Relaxed point defects in WBeSi10C12 (P-42m)

Each is one defect in a periodic cell, named by the atoms that it adds and removes. Nearby atoms may have rearranged, and its site needn't be the most stable one. Unless it was free, the lattice is the bulk crystal's, which may come from another functional.

W in place of one C atom (Be5C59Si50W6, charge -1, atomic moments summing to 0.8 μB), loosely relaxed in r2SCAN:
120
Lattice="-4.3623 -8.7246 0 -8.7246 4.3623 0 -4.3623 0 -13.2117" pbc="T T T"
Be -10.907 -2.212 -13.191
Be -6.541 -2.178 -13.156
W -8.717 -0.02 -13.193
W -12.996 0.095 -13.191
W -13.145 -4.364 -13.148
W -8.736 -4.426 -13.146
W -15.982 -2.909 -12.767
C -14.155 -1.057 -12.096
C -14.146 -5.577 -12.007
C -9.949 -5.44 -12.014
C -12.004 -3.253 -12.017
C -7.653 -3.273 -12.01
C -5.491 -1.157 -11.958
C -9.848 -1.125 -12.022
C -7.595 1.071 -12.023
C -11.922 1.162 -11.971
Si -8.748 -6.52 -10.971
Si -15.229 -4.382 -10.962
Si -10.949 -4.352 -10.92
Si -6.56 -4.359 -10.942
Si -13.095 -2.187 -10.945
Si -8.743 -2.188 -10.932
Si -10.89 -0.002 -10.929
Si -6.514 -0.038 -10.941
Si -8.69 2.13 -10.927
Si -13.09 2.213 -10.925
C -11.999 -1.095 -9.853
C -12.006 -5.466 -9.827
C -7.637 -5.44 -9.824
C -14.158 -3.27 -9.819
C -9.835 -3.275 -9.836
C -5.451 -3.288 -9.847
C -7.647 -1.106 -9.839
C -9.803 1.073 -9.828
C -5.461 1.091 -9.844
C -11.978 3.269 -9.831
Si -10.904 -6.553 -8.761
Si -6.549 -6.549 -8.766
Si -8.728 -4.366 -8.756
Si -10.917 -2.189 -8.756
Si -6.549 -2.194 -8.77
Si -13.094 -0.01 -8.765
Si -8.725 -0.019 -8.754
Si -4.358 0.001 -8.779
Si -10.901 2.175 -8.763
Si -13.09 -4.368 -8.747
C -7.638 -7.641 -7.678
C -9.819 -5.461 -7.674
C -5.455 -5.463 -7.676
C -11.995 -3.282 -7.664
C -7.641 -3.275 -7.673
C -9.824 -1.103 -7.672
C -5.454 -1.098 -7.692
C -12 1.079 -7.682
C -7.639 1.077 -7.675
C -9.819 3.262 -7.67
Si -8.728 -6.556 -6.598
Si -10.908 -4.374 -6.588
Si -6.549 -4.373 -6.601
Si -13.097 -2.193 -6.591
Si -8.731 -2.194 -6.594
Si -4.37 -2.19 -6.607
Si -10.916 -0.013 -6.596
Si -6.547 -0.014 -6.604
Si -2.192 -0.009 -6.596
Si -8.729 2.168 -6.595
C -12.005 -5.468 -5.51
C -7.637 -5.463 -5.518
C -14.19 -3.285 -5.509
C -9.817 -3.283 -5.507
C -5.46 -3.279 -5.52
C -12.007 -1.1 -5.509
C -7.638 -1.108 -5.517
C -3.287 -1.104 -5.516
C -9.826 1.075 -5.514
C -5.463 1.074 -5.519
Si -6.557 -6.555 -4.424
Si -13.102 -4.38 -4.428
Si -8.729 -4.384 -4.432
Si -4.385 -4.375 -4.433
Si -10.922 -2.201 -4.43
Si -6.544 -2.195 -4.432
Si -8.724 -0.015 -4.442
Si -4.379 -0.012 -4.429
Si -10.919 2.171 -4.436
Si -6.547 2.166 -4.43
C -9.817 -5.462 -3.362
C -5.466 -5.454 -3.354
C -12.011 -3.286 -3.361
C -3.296 -3.277 -3.35
C -9.822 -1.102 -3.354
C -7.638 1.056 -3.363
C -3.302 1.079 -3.36
C -9.841 3.244 -3.356
C -7.63 -3.292 -3.347
C -5.463 -1.118 -3.336
Si -4.399 -6.581 -2.258
Si -10.94 -4.396 -2.262
Si -8.695 -2.2 -2.284
Si -10.925 0.025 -2.286
Si -6.542 -0.015 -2.252
Si -2.214 -0.009 -2.263
Si -8.724 2.154 -2.275
Si -8.742 -6.549 -2.249
Si -6.553 -4.384 -2.225
Si -4.377 -2.207 -2.222
C -5.571 -7.57 -1.259
C -7.57 3.156 -1.257
C -3.239 -5.52 -1.18
C -7.679 -5.446 -1.166
C -9.883 -3.23 -1.182
C -7.627 -1.13 -1.157
C -3.261 -1.137 -1.16
C -9.849 1.086 -1.164
C -5.463 1.076 -1.174
C -5.464 -3.296 -1.148
Be -10.293 -1.56 -0.634
W -8.819 4.272 -0.155
Be -6.576 -6.554 -0.016
Be -6.522 2.181 -0.016

W in place of one Be atom (Be4C60Si50W6, charge +4), loosely relaxed in r2SCAN:
120
Lattice="-4.3623 -8.7246 0 -8.7246 4.3623 0 -4.3623 0 -13.2117" pbc="T T T"
Be -10.901 -6.566 -13.203
W -13.038 -4.408 -13.201
W -8.768 -4.317 -13.201
Be -10.906 -2.16 -13.202
C -14.176 -5.473 -12.043
C -9.83 -5.46 -12.041
C -16.347 -3.265 -12.004
C -11.978 -3.266 -12.041
C -7.633 -3.251 -12.041
C -14.187 -1.098 -12.002
C -9.839 -1.112 -12.047
C -5.49 -1.125 -12.048
C -11.958 1.125 -12.047
C -7.608 1.112 -12.048
Si -10.888 -0.003 -10.957
Si -6.559 0.003 -10.957
Si -13.085 2.182 -10.96
Si -8.77 -6.501 -10.894
Si -15.217 -4.413 -10.896
Si -10.903 -4.363 -10.931
Si -6.591 -4.312 -10.895
Si -13.038 -2.226 -10.892
Si -8.74 -2.161 -10.944
Si -8.707 2.161 -10.944
C -11.993 -5.458 -9.863
C -7.634 -5.453 -9.851
C -14.174 -3.274 -9.85
C -9.815 -3.268 -9.863
C -5.45 -3.263 -9.869
C -11.989 -1.087 -9.866
C -7.631 -1.093 -9.868
C -9.816 1.092 -9.869
C -5.457 1.085 -9.868
C -11.996 3.265 -9.869
Si -10.909 -6.545 -8.761
Si -6.542 -6.544 -8.755
Si -13.075 -4.374 -8.751
Si -8.732 -4.352 -8.753
Si -10.899 -2.181 -8.76
Si -6.545 -2.171 -8.765
Si -13.086 0 -8.767
Si -8.723 -0.001 -8.77
Si -4.361 0 -8.768
Si -10.901 2.17 -8.767
C -7.634 -7.635 -7.695
C -9.815 -5.455 -7.691
C -5.451 -5.451 -7.695
C -11.992 -3.271 -7.688
C -7.631 -3.268 -7.692
C -9.813 -1.089 -7.692
C -5.448 -1.089 -7.696
C -11.997 1.089 -7.696
C -7.634 1.087 -7.693
C -9.817 3.268 -7.693
Si -8.722 -6.544 -6.605
Si -10.903 -4.364 -6.604
Si -6.541 -4.36 -6.606
Si -13.087 -2.18 -6.607
Si -8.72 -2.179 -6.606
Si -4.361 -2.182 -6.609
Si -10.906 0 -6.609
Si -6.538 -0.001 -6.609
Si -2.183 -0.002 -6.607
Si -8.724 2.178 -6.609
C -11.994 -5.457 -5.523
C -7.632 -5.451 -5.52
C -14.181 -3.269 -5.523
C -9.811 -3.272 -5.519
C -5.449 -3.274 -5.52
C -11.997 -1.09 -5.52
C -7.628 -1.091 -5.521
C -3.274 -1.091 -5.522
C -9.816 1.091 -5.523
C -5.449 1.089 -5.522
Si -13.097 -4.373 -4.462
Si -10.904 -2.181 -4.46
Si -8.712 0.01 -4.461
Si -10.906 2.186 -4.453
Si -6.54 2.175 -4.452
Si -6.552 -6.547 -4.448
Si -8.721 -4.363 -4.448
Si -4.362 -4.362 -4.448
Si -6.531 -2.177 -4.449
Si -4.361 -0.001 -4.442
C -11.997 -3.273 -3.364
C -9.813 -1.09 -3.364
C -7.628 1.093 -3.351
C -9.819 3.27 -3.352
C -7.629 -7.632 -3.346
C -9.807 -5.459 -3.348
C -5.458 -5.451 -3.346
C -7.624 -3.273 -3.347
C -3.277 -3.266 -3.346
C -5.455 -1.092 -3.346
Si -8.725 -6.56 -2.258
Si -4.411 -6.593 -2.319
Si -10.947 -4.412 -2.323
Si -6.542 -4.362 -2.253
Si -4.36 -2.165 -2.257
Si -8.671 -2.131 -2.32
Si -10.861 0.049 -2.322
Si -6.522 0.018 -2.27
Si -2.199 -0.018 -2.27
Si -8.723 2.181 -2.284
C -5.471 -7.634 -1.172
C -7.593 -5.495 -1.165
C -3.266 -5.461 -1.212
C -9.818 -3.265 -1.213
C -5.491 -3.23 -1.164
C -7.614 -1.091 -1.171
C -3.249 -1.117 -1.167
C -9.821 1.109 -1.173
C -5.474 1.118 -1.168
C -7.625 3.253 -1.174
W -10.903 -2.181 -0.004
Be -2.203 -2.182 -0.014
W -8.679 0.045 -0.015
W -4.361 0 -0.002
W -0.042 -0.046 -0.015
Be -6.518 2.181 -0.014

W in place of one Be atom (Be4C60Si50W6, charge +3, atomic moments summing to 0.8 μB), loosely relaxed in r2SCAN:
120
Lattice="-4.3623 -8.7246 0 -8.7246 4.3623 0 -4.3623 0 -13.2117" pbc="T T T"
Be -10.899 -6.561 -13.206
W -13.053 -4.39 -13.206
W -8.755 -4.331 -13.206
Be -10.906 -2.164 -13.205
C -14.176 -5.471 -12.042
C -9.827 -5.459 -12.039
C -16.351 -3.275 -11.956
C -11.98 -3.266 -12.039
C -7.632 -3.254 -12.04
C -14.185 -1.087 -11.955
C -9.838 -1.113 -12.048
C -5.482 -1.121 -12.048
C -11.964 1.116 -12.047
C -7.607 1.113 -12.049
Si -10.891 -0.005 -10.957
Si -6.554 0.003 -10.958
Si -13.086 2.18 -10.959
Si -8.766 -6.508 -10.891
Si -15.223 -4.41 -10.893
Si -10.903 -4.362 -10.937
Si -6.585 -4.315 -10.891
Si -13.043 -2.215 -10.893
Si -8.739 -2.167 -10.947
Si -8.707 2.166 -10.948
C -11.992 -5.457 -9.861
C -9.816 -3.268 -9.86
C -5.452 -3.257 -9.858
C -11.983 -1.087 -9.857
C -7.632 -1.095 -9.87
C -9.814 1.093 -9.87
C -5.463 1.085 -9.858
C -11.994 3.256 -9.861
C -7.641 -5.448 -9.84
C -14.169 -3.276 -9.842
Si -10.912 -6.546 -8.761
Si -6.542 -6.543 -8.758
Si -13.075 -4.372 -8.752
Si -8.733 -4.353 -8.751
Si -10.896 -2.18 -8.759
Si -6.545 -2.169 -8.764
Si -13.083 0.002 -8.767
Si -8.723 -0.001 -8.774
Si -4.362 -0.004 -8.77
Si -10.9 2.168 -8.765
C -7.635 -7.635 -7.697
C -9.819 -5.454 -7.688
C -5.451 -5.451 -7.695
C -11.991 -3.271 -7.686
C -7.632 -3.267 -7.689
C -9.809 -1.089 -7.689
C -5.449 -1.089 -7.693
C -11.994 1.088 -7.691
C -7.636 1.086 -7.692
C -9.815 3.267 -7.692
Si -8.725 -6.546 -6.608
Si -10.904 -4.364 -6.601
Si -6.541 -4.36 -6.608
Si -13.087 -2.18 -6.607
Si -8.719 -2.178 -6.603
Si -4.359 -2.18 -6.609
Si -10.904 0 -6.606
Si -6.539 -0.001 -6.609
Si -2.184 -0.001 -6.611
Si -8.725 2.177 -6.609
C -11.996 -5.459 -5.524
C -7.635 -5.453 -5.526
C -14.182 -3.271 -5.527
C -9.81 -3.272 -5.519
C -5.448 -3.272 -5.524
C -11.996 -1.09 -5.52
C -7.625 -1.09 -5.522
C -3.272 -1.087 -5.524
C -9.816 1.093 -5.522
C -5.449 1.087 -5.523
Si -6.554 -6.547 -4.452
Si -13.096 -4.372 -4.462
Si -10.904 -2.181 -4.457
Si -8.712 0.009 -4.46
Si -10.906 2.189 -4.454
Si -6.541 2.172 -4.453
Si -8.72 -4.365 -4.447
Si -4.363 -4.36 -4.447
Si -6.528 -2.178 -4.449
Si -4.36 0 -4.439
C -9.808 -5.467 -3.359
C -5.465 -5.453 -3.357
C -12.001 -3.277 -3.373
C -7.618 -3.273 -3.356
C -3.275 -3.258 -3.357
C -9.808 -1.087 -3.372
C -7.629 1.093 -3.352
C -9.817 3.269 -3.353
C -7.628 -7.632 -3.346
C -5.454 -1.092 -3.345
Si -8.727 -6.556 -2.257
Si -4.406 -6.584 -2.322
Si -10.94 -4.408 -2.324
Si -6.541 -4.363 -2.255
Si -4.357 -2.169 -2.256
Si -8.678 -2.144 -2.319
Si -10.866 0.047 -2.326
Si -6.528 0.015 -2.267
Si -2.193 -0.015 -2.267
Si -8.723 2.181 -2.278
C -3.272 -5.447 -1.261
C -9.818 -3.273 -1.255
C -5.467 -7.632 -1.174
C -7.601 -5.486 -1.164
C -5.485 -3.237 -1.165
C -7.616 -1.094 -1.175
C -3.247 -1.117 -1.167
C -9.819 1.105 -1.173
C -5.474 1.117 -1.168
C -7.626 3.255 -1.175
W -10.913 -2.174 -0.003
Be -2.197 -2.185 -0.013
W -8.694 0.026 -0.008
W -4.361 0 -0.003
W -0.027 -0.032 -0.009
Be -6.523 2.182 -0.012

W in place of one Si atom (Be5C60Si49W6, charge +2), loosely relaxed in r2SCAN:
120
Lattice="-4.3623 -8.7246 0 -8.7246 4.3623 0 -4.3623 0 -13.2117" pbc="T T T"
C -9.908 -5.435 -12.076
C -16.262 -3.288 -12.075
C -14.184 -5.484 -12.045
C -11.987 -3.241 -12.045
C -7.62 -3.243 -12.049
C -14.192 -1.1 -12.046
C -9.841 -1.114 -12.044
C -5.464 -1.117 -12.049
C -11.967 1.115 -12.044
C -7.616 1.101 -12.046
W -8.725 -6.544 -11.005
Si -6.5 -4.316 -10.993
Si -13.086 -2.168 -10.961
Si -8.739 -2.178 -10.967
Si -10.904 0 -10.963
Si -6.585 -0.047 -10.991
Si -13.071 2.177 -10.967
Si -8.723 2.167 -10.96
Si -15.216 -4.401 -10.932
Si -10.954 -4.324 -10.933
C -12.002 -5.457 -9.864
C -14.168 -3.269 -9.864
C -9.823 -3.267 -9.867
C -5.443 -3.258 -9.867
C -11.995 -1.088 -9.868
C -7.643 -1.106 -9.866
C -9.814 1.087 -9.868
C -11.986 3.267 -9.867
C -7.598 -5.413 -9.84
C -5.486 1.048 -9.837
Si -13.085 -4.363 -8.763
Si -10.912 -2.17 -8.771
Si -6.542 -2.182 -8.777
Si -13.08 0.003 -8.777
Si -8.73 -0.004 -8.777
Si -10.897 2.17 -8.771
Si -6.509 -6.566 -8.748
Si -10.936 -6.522 -8.747
Si -8.75 -4.327 -8.749
Si -4.334 -0.038 -8.746
C -7.631 -7.635 -7.691
C -9.814 -5.452 -7.692
C -5.448 -5.448 -7.689
C -11.993 -3.271 -7.69
C -7.631 -3.267 -7.688
C -9.814 -1.091 -7.691
C -5.454 -1.097 -7.687
C -11.994 1.09 -7.692
C -7.636 1.084 -7.689
C -9.814 3.27 -7.691
Si -8.723 -6.544 -6.597
Si -10.908 -4.357 -6.593
Si -6.543 -4.361 -6.598
Si -13.081 -2.183 -6.597
Si -8.726 -2.175 -6.597
Si -4.358 -2.19 -6.598
Si -10.904 -0.001 -6.602
Si -6.541 -0.002 -6.597
Si -8.727 2.181 -6.597
Si -10.9 4.356 -6.595
C -11.995 -5.454 -5.518
C -7.634 -5.453 -5.518
C -14.177 -3.271 -5.518
C -9.811 -3.271 -5.516
C -5.452 -3.273 -5.516
C -11.994 -1.091 -5.517
C -7.632 -1.091 -5.516
C -3.272 -1.092 -5.518
C -9.814 1.088 -5.518
C -5.452 1.092 -5.519
Si -6.544 -6.545 -4.434
Si -13.087 -4.363 -4.433
Si -8.723 -4.362 -4.429
Si -4.36 -4.363 -4.433
Si -10.902 -2.181 -4.434
Si -6.541 -2.181 -4.432
Si -8.723 0 -4.433
Si -4.362 0 -4.434
Si -10.904 2.18 -4.437
Si -6.542 2.182 -4.432
C -7.633 -7.63 -3.346
C -9.818 -5.454 -3.343
C -5.455 -5.456 -3.349
C -11.993 -3.269 -3.349
C -7.628 -3.27 -3.342
C -3.268 -3.269 -3.348
C -9.815 -1.094 -3.346
C -5.455 -1.09 -3.348
C -7.629 1.092 -3.348
C -9.817 3.269 -3.349
Si -8.728 -6.545 -2.257
Si -4.361 -6.543 -2.271
Si -10.906 -4.356 -2.26
Si -6.54 -4.368 -2.259
Si -8.719 -2.179 -2.256
Si -4.356 -2.173 -2.266
Si -10.895 0.007 -2.266
Si -6.542 0.001 -2.257
Si -2.188 -0.007 -2.267
Si -8.728 2.174 -2.265
C -5.464 -7.626 -1.182
C -7.609 -5.478 -1.17
C -3.257 -5.462 -1.181
C -9.837 -3.247 -1.17
C -5.464 -3.247 -1.179
C -7.607 -1.114 -1.172
C -3.252 -1.11 -1.174
C -9.832 1.111 -1.174
C -5.477 1.114 -1.172
C -7.62 3.248 -1.178
Be -6.596 -6.597 -0.039
W -8.723 -4.362 -0.008
W -4.351 -4.341 -0.029
Be -6.541 -2.177 -0.001
Be -2.179 -2.181 -0.028
Be -10.849 -2.128 -0.041
W -8.709 0.008 -0.011
W -4.375 -0.007 -0.011
Be -6.541 2.176 -0.001
W -8.732 4.343 -0.027

W in place of one Si atom (Be5C60Si49W6, charge +1, atomic moments summing to 0.8 μB), loosely relaxed in r2SCAN:
120
Lattice="-4.3623 -8.7246 0 -8.7246 4.3623 0 -4.3623 0 -13.2117" pbc="T T T"
C -9.942 -5.389 -12.067
C -16.228 -3.334 -12.068
C -14.17 -5.497 -12.043
C -12.001 -3.228 -12.043
C -7.62 -3.236 -12.037
C -14.194 -1.095 -12.049
C -9.842 -1.117 -12.042
C -5.463 -1.126 -12.036
C -11.967 1.116 -12.042
C -7.614 1.095 -12.048
W -8.724 -6.545 -11.031
Si -6.499 -4.309 -10.987
Si -13.093 -2.162 -10.96
Si -8.743 -2.186 -10.962
Si -6.585 -0.055 -10.986
Si -10.904 0 -10.963
Si -13.066 2.185 -10.962
Si -8.716 2.162 -10.96
Si -15.202 -4.406 -10.934
Si -10.969 -4.318 -10.933
C -12.009 -5.457 -9.856
C -14.162 -3.269 -9.856
C -9.835 -3.266 -9.861
C -5.435 -3.252 -9.861
C -11.997 -1.086 -9.865
C -7.65 -1.111 -9.861
C -9.812 1.085 -9.866
C -11.974 3.265 -9.862
C -7.586 -5.399 -9.85
C -5.499 1.035 -9.849
Si -6.514 -6.558 -8.76
Si -10.932 -6.53 -8.76
Si -13.085 -4.363 -8.759
Si -8.747 -4.332 -8.76
Si -10.913 -2.17 -8.77
Si -6.542 -2.182 -8.778
Si -13.079 0.007 -8.777
Si -8.73 -0.007 -8.777
Si -4.337 -0.031 -8.76
Si -10.895 2.17 -8.771
C -7.632 -7.632 -7.696
C -9.815 -5.455 -7.696
C -5.447 -5.447 -7.69
C -11.994 -3.27 -7.686
C -7.632 -3.267 -7.688
C -9.816 -1.09 -7.688
C -5.452 -1.096 -7.689
C -11.991 1.09 -7.688
C -7.637 1.084 -7.69
C -9.816 3.27 -7.687
Si -8.724 -6.544 -6.601
Si -10.906 -4.359 -6.597
Si -6.543 -4.362 -6.6
Si -13.083 -2.182 -6.597
Si -8.726 -2.177 -6.598
Si -4.357 -2.186 -6.599
Si -10.903 0 -6.599
Si -6.541 -0.001 -6.601
Si -8.725 2.181 -6.598
Si -10.903 4.359 -6.598
C -11.994 -5.455 -5.519
C -7.634 -5.453 -5.521
C -14.179 -3.271 -5.519
C -9.811 -3.273 -5.517
C -5.452 -3.271 -5.519
C -11.994 -1.09 -5.518
C -7.63 -1.09 -5.518
C -3.272 -1.09 -5.518
C -9.812 1.09 -5.517
C -5.453 1.091 -5.521
Si -6.544 -6.543 -4.434
Si -13.086 -4.363 -4.434
Si -8.723 -4.363 -4.43
Si -4.36 -4.362 -4.434
Si -10.903 -2.182 -4.434
Si -6.54 -2.182 -4.432
Si -8.721 0.001 -4.432
Si -4.363 0.001 -4.432
Si -10.904 2.181 -4.434
Si -6.542 2.181 -4.431
C -7.637 -7.629 -3.351
C -5.454 -5.454 -3.355
C -11.993 -3.27 -3.354
C -3.266 -3.27 -3.35
C -9.81 -1.096 -3.351
C -9.818 3.271 -3.35
C -9.819 -5.453 -3.346
C -7.627 -3.272 -3.347
C -5.454 -1.094 -3.346
C -7.63 1.094 -3.345
Si -8.73 -6.543 -2.257
Si -4.361 -6.543 -2.271
Si -10.91 -4.358 -2.257
Si -6.537 -4.366 -2.257
Si -8.717 -2.182 -2.257
Si -4.355 -2.183 -2.256
Si -10.896 -0.002 -2.265
Si -6.542 0 -2.255
Si -2.188 0.002 -2.265
Si -8.729 2.183 -2.256
C -5.477 -7.609 -1.196
C -7.613 -5.472 -1.177
C -3.243 -5.478 -1.196
C -9.832 -3.253 -1.178
C -5.459 -3.263 -1.178
C -7.607 -1.115 -1.173
C -3.25 -1.109 -1.174
C -9.834 1.109 -1.174
C -5.477 1.115 -1.173
C -7.625 3.263 -1.176
Be -6.592 -6.582 -0.039
W -8.723 -4.362 -0.004
W -4.337 -4.368 -0.011
Be -6.537 -2.186 -0.004
Be -2.179 -2.182 -0.016
Be -10.853 -2.142 -0.041
W -8.709 0.009 -0.01
W -4.375 -0.01 -0.009
W -0.022 0.006 -0.01
Be -6.544 2.184 -0.002

Si in place of one W atom (Be10C120Si101W9, charge -2), loosely relaxed in r2SCAN:
240
Lattice="4.3623 13.0869 0 13.0869 -4.3623 0 4.3623 4.3623 -13.2117" pbc="T T T"
W 17.449 4.353 -13.21
Be 6.505 6.505 -13.164
W 8.726 8.726 -13.209
W 17.448 8.723 -13.21
Be 6.544 10.905 -13.205
Be 19.668 10.944 -13.163
W 8.725 13.095 -13.21
C 5.446 5.446 -12.095
C 20.726 12.002 -12.095
C 14.197 1.112 -12.043
C 11.972 3.249 -12.04
C 16.337 3.25 -12.042
C 7.612 3.252 -12.043
C 9.838 5.479 -12.04
C 14.201 5.476 -12.039
C 18.562 5.475 -12.038
C 7.62 7.622 -12.037
C 11.974 7.614 -12.038
C 16.333 7.608 -12.036
C 9.84 9.841 -12.036
C 14.199 9.837 -12.038
C 18.552 9.827 -12.036
C 7.61 11.973 -12.038
C 11.972 11.974 -12.039
C 16.334 11.972 -12.04
C 9.835 14.199 -12.041
C 14.2 14.203 -12.041
Si 15.31 -0.027 -11.01
Si 17.476 2.137 -11.009
Si 8.718 2.187 -10.969
Si 13.092 2.177 -10.969
Si 6.499 4.389 -11.01
Si 10.902 4.364 -10.966
Si 15.273 4.355 -10.967
Si 8.722 6.542 -10.963
Si 13.088 6.542 -10.963
Si 17.45 6.539 -10.961
Si 6.541 8.722 -10.962
Si 10.904 8.727 -10.96
Si 15.27 8.723 -10.96
Si 19.632 8.725 -10.962
Si 8.722 10.91 -10.961
Si 13.085 10.909 -10.963
Si 17.45 10.908 -10.964
Si 10.9 13.094 -10.967
Si 15.27 13.087 -10.966
Si 8.696 15.312 -11.009
C 11.994 1.093 -9.868
C 16.356 1.091 -9.877
C 5.454 3.27 -9.877
C 9.818 3.269 -9.868
C 14.179 3.27 -9.868
C 7.624 5.453 -9.878
C 11.994 5.455 -9.866
C 16.355 5.453 -9.865
C 5.452 7.623 -9.877
C 9.818 7.633 -9.864
C 14.179 7.631 -9.864
C 18.541 7.63 -9.864
C 7.632 9.818 -9.864
C 11.995 9.818 -9.864
C 16.355 9.817 -9.864
C 9.818 11.995 -9.865
C 14.18 11.994 -9.866
C 18.548 11.996 -9.878
C 7.633 14.187 -9.877
C 11.995 14.179 -9.869
Si 13.096 -0.003 -8.792
Si 6.535 2.188 -8.795
Si 10.905 2.181 -8.782
Si 15.275 2.173 -8.793
Si 4.361 4.362 -8.798
Si 8.714 4.365 -8.793
Si 13.088 4.36 -8.782
Si 17.452 4.352 -8.79
Si 6.541 6.541 -8.791
Si 10.905 6.543 -8.78
Si 15.27 6.542 -8.778
Si 8.723 8.724 -8.78
Si 13.087 8.725 -8.779
Si 17.451 8.725 -8.779
Si 6.543 10.905 -8.778
Si 10.904 10.908 -8.778
Si 15.269 10.906 -8.779
Si 19.632 10.908 -8.79
Si 8.72 13.097 -8.79
Si 13.085 13.088 -8.783
C 9.816 1.089 -7.693
C 14.179 1.09 -7.696
C 3.272 3.272 -7.695
C 7.633 3.271 -7.697
C 11.997 3.271 -7.692
C 16.358 3.27 -7.695
C 5.451 5.453 -7.695
C 9.812 5.452 -7.697
C 14.177 5.453 -7.691
C 7.631 7.634 -7.693
C 11.997 7.634 -7.691
C 16.359 7.635 -7.691
C 5.45 9.813 -7.694
C 9.814 9.816 -7.69
C 14.179 9.815 -7.691
C 18.541 9.817 -7.693
C 7.634 12 -7.695
C 11.997 11.996 -7.691
C 16.363 11.997 -7.695
C 9.815 14.179 -7.696
Si 10.91 -0.002 -6.605
Si 15.268 -0.002 -6.607
Si 4.36 2.181 -6.608
Si 8.723 2.182 -6.61
Si 13.088 2.177 -6.606
Si 6.541 4.362 -6.612
Si 10.904 4.363 -6.608
Si 15.271 4.362 -6.604
Si 4.362 6.544 -6.608
Si 8.722 6.543 -6.609
Si 13.089 6.545 -6.601
Si 17.45 6.543 -6.601
Si 6.541 8.725 -6.605
Si 10.907 8.726 -6.602
Si 15.271 8.725 -6.598
Si 8.721 10.909 -6.604
Si 13.089 10.906 -6.602
Si 17.451 10.905 -6.602
Si 6.542 13.088 -6.602
Si 10.902 13.088 -6.606
C 14.179 -1.091 -5.515
C 7.634 1.09 -5.52
C 11.999 1.088 -5.514
C 5.452 3.272 -5.519
C 9.815 3.272 -5.519
C 14.177 3.271 -5.518
C 3.272 5.452 -5.517
C 7.632 5.452 -5.519
C 11.995 5.452 -5.518
C 16.358 5.453 -5.514
C 5.45 7.636 -5.514
C 9.813 7.634 -5.519
C 14.18 7.634 -5.514
C 7.631 9.817 -5.517
C 11.999 9.814 -5.515
C 16.361 9.815 -5.514
C 5.452 11.997 -5.516
C 9.811 11.998 -5.516
C 14.181 11.996 -5.517
C 7.633 14.179 -5.515
Si 8.726 -0.001 -4.43
Si 13.086 -0.01 -4.418
Si 2.174 2.173 -4.417
Si 6.541 2.18 -4.433
Si 10.907 2.18 -4.431
Si 15.269 2.18 -4.429
Si 4.361 4.361 -4.428
Si 8.724 4.363 -4.431
Si 13.089 4.364 -4.428
Si 6.542 6.544 -4.431
Si 10.907 6.546 -4.431
Si 15.276 6.55 -4.416
Si 4.365 8.734 -4.417
Si 8.723 8.727 -4.429
Si 13.097 8.728 -4.418
Si 17.45 8.724 -4.411
Si 6.54 10.908 -4.419
Si 10.905 10.907 -4.431
Si 15.272 10.903 -4.419
Si 8.714 13.085 -4.42
C 11.996 -1.099 -3.332
C 5.453 1.095 -3.345
C 9.817 1.095 -3.346
C 14.181 1.093 -3.342
C 3.269 3.271 -3.341
C 7.631 3.271 -3.346
C 11.994 3.27 -3.344
C 16.356 3.269 -3.342
C 5.455 5.455 -3.344
C 9.818 5.455 -3.346
C 14.18 5.454 -3.341
C 7.632 7.631 -3.346
C 11.995 7.631 -3.345
C 16.357 7.632 -3.332
C 5.453 9.824 -3.331
C 9.818 9.818 -3.346
C 14.188 9.816 -3.333
C 18.542 9.817 -3.332
C 7.623 11.997 -3.333
C 11.993 11.996 -3.347
Si 8.722 2.18 -2.25
Si 13.059 -2.225 -2.2
Si 6.539 0 -2.249
Si 10.908 -0.002 -2.247
Si 4.355 2.176 -2.243
Si 13.085 2.178 -2.244
Si 2.176 4.356 -2.241
Si 6.542 4.362 -2.247
Si 10.908 4.364 -2.248
Si 15.274 4.367 -2.24
Si 4.363 6.546 -2.244
Si 8.727 6.546 -2.25
Si 13.093 6.549 -2.243
Si 6.542 8.727 -2.246
Si 10.91 8.727 -2.249
Si 15.311 8.751 -2.2
Si 4.389 10.948 -2.199
Si 8.722 10.909 -2.248
Si 13.087 10.904 -2.249
Si 6.499 13.06 -2.2
C 5.475 -1.112 -1.172
C 9.826 -1.103 -1.173
C 14.197 -1.112 -1.167
C 3.25 1.112 -1.168
C 7.608 1.116 -1.174
C 11.97 1.114 -1.17
C 5.476 3.249 -1.171
C 14.201 3.248 -1.17
C 9.836 3.25 -1.172
C 3.248 5.476 -1.169
C 7.614 5.475 -1.172
C 11.974 5.476 -1.171
C 16.338 5.473 -1.167
C 5.478 7.61 -1.17
C 9.841 7.61 -1.173
C 14.198 7.612 -1.168
C 7.622 9.829 -1.173
C 11.973 9.839 -1.172
C 12.001 -3.279 -1.115
C 5.446 12.002 -1.114
Be 6.543 -2.18 -0.005
Be 10.943 -2.22 -0.046
Si -0.001 -0.001 0.001
W 4.354 0.001 0.001
W 8.723 0.002 0
Be 6.54 2.179 0.001
Be 10.909 2.177 0.001
W 8.725 4.363 0.001
Be 6.541 6.547 0.001
Be 10.91 6.546 0.001
W 8.726 8.724 0.001
W 13.095 8.724 0
Be 6.505 10.945 -0.044
